Relaxed crystal structures

NaCaMgAlSi4O12 (C2), relaxed in r2SCAN+rVV10:
{"group": "C2", "cell": {"a": 9.539, "b": 8.697, "c": 5.239, "beta": 106.96}, "sites": [["Na", "2a", 0, 0.0001, 0], ["Ca", "2b", 0, 0.3967, 0.5], ["Mg", "2a", 0, 0.6114, 0], ["Al", "2b", 0, 0.7963, 0.5], ["Si", "4c", 0.2095, 0.1051, 0.5159], ["Si", "4c", 0.2136, 0.2924, 0.0273], ["O", "4c", 0.11, 0.7836, 0.863], ["O", "4c", 0.1138, 0.6205, 0.404], ["O", "4c", 0.1366, 0.9396, 0.4427], ["O", "4c", 0.1413, 0.4553, 0.9365], ["O", "4c", 0.1417, 0.2166, 0.2508], ["O", "4c", 0.1525, 0.186, 0.7519]]}

AlBO3 (R-3c), relaxed in r2SCAN+rVV10:
{"group": "R-3c", "cell": {"a": 4.459, "c": 13.705}, "sites": [["Al", "6b", 0, 0, 0], ["B", "6a", 0, 0, 0.25], ["O", "18e", 0.3088, 0, 0.25]]}

Ca2AlNbO6 (P21/c), relaxed in r2SCAN+rVV10:
{"group": "P2_1/c", "cell": {"a": 5.347, "b": 5.411, "c": 9.276, "beta": 125.07}, "sites": [["Ca", "4e", 0.2414, 0.0368, 0.749], ["Al", "2a", 0, 0, 0], ["Nb", "2d", 0.5, 0, 0.5], ["O", "4e", 0.169, 0.2169, 0.4624], ["O", "4e", 0.245, 0.7079, 0.4618], ["O", "4e", 0.3174, 0.0163, 0.2448]]}

Ca2AlNbO6 (Fm-3m), relaxed in r2SCAN+rVV10:
{"group": "Fm-3m", "cell": {"a": 7.65}, "sites": [["Ca", "8c", 0.25, 0.25, 0.25], ["Al", "4a", 0, 0, 0], ["Nb", "4b", 0.5, 0.5, 0.5], ["O", "24e", 0.2441, 0, 0]]}

Sr4AlTi2NbO12 (I4/mmm), relaxed in r2SCAN+rVV10:
{"group": "I4/mmm", "cell": {"a": 5.498, "c": 15.61}, "sites": [["Al", "2a", 0, 0, 0], ["Nb", "2b", 0, 0, 0.5], ["Ti", "4e", 0, 0, 0.2435], ["Sr", "8g", 0, 0.5, 0.1257], ["O", "8h", 0.2453, 0.2453, 0], ["O", "8f", 0.25, 0.25, 0.25], ["O", "4e", 0, 0, 0.1231], ["O", "4e", 0, 0, 0.3738]]}
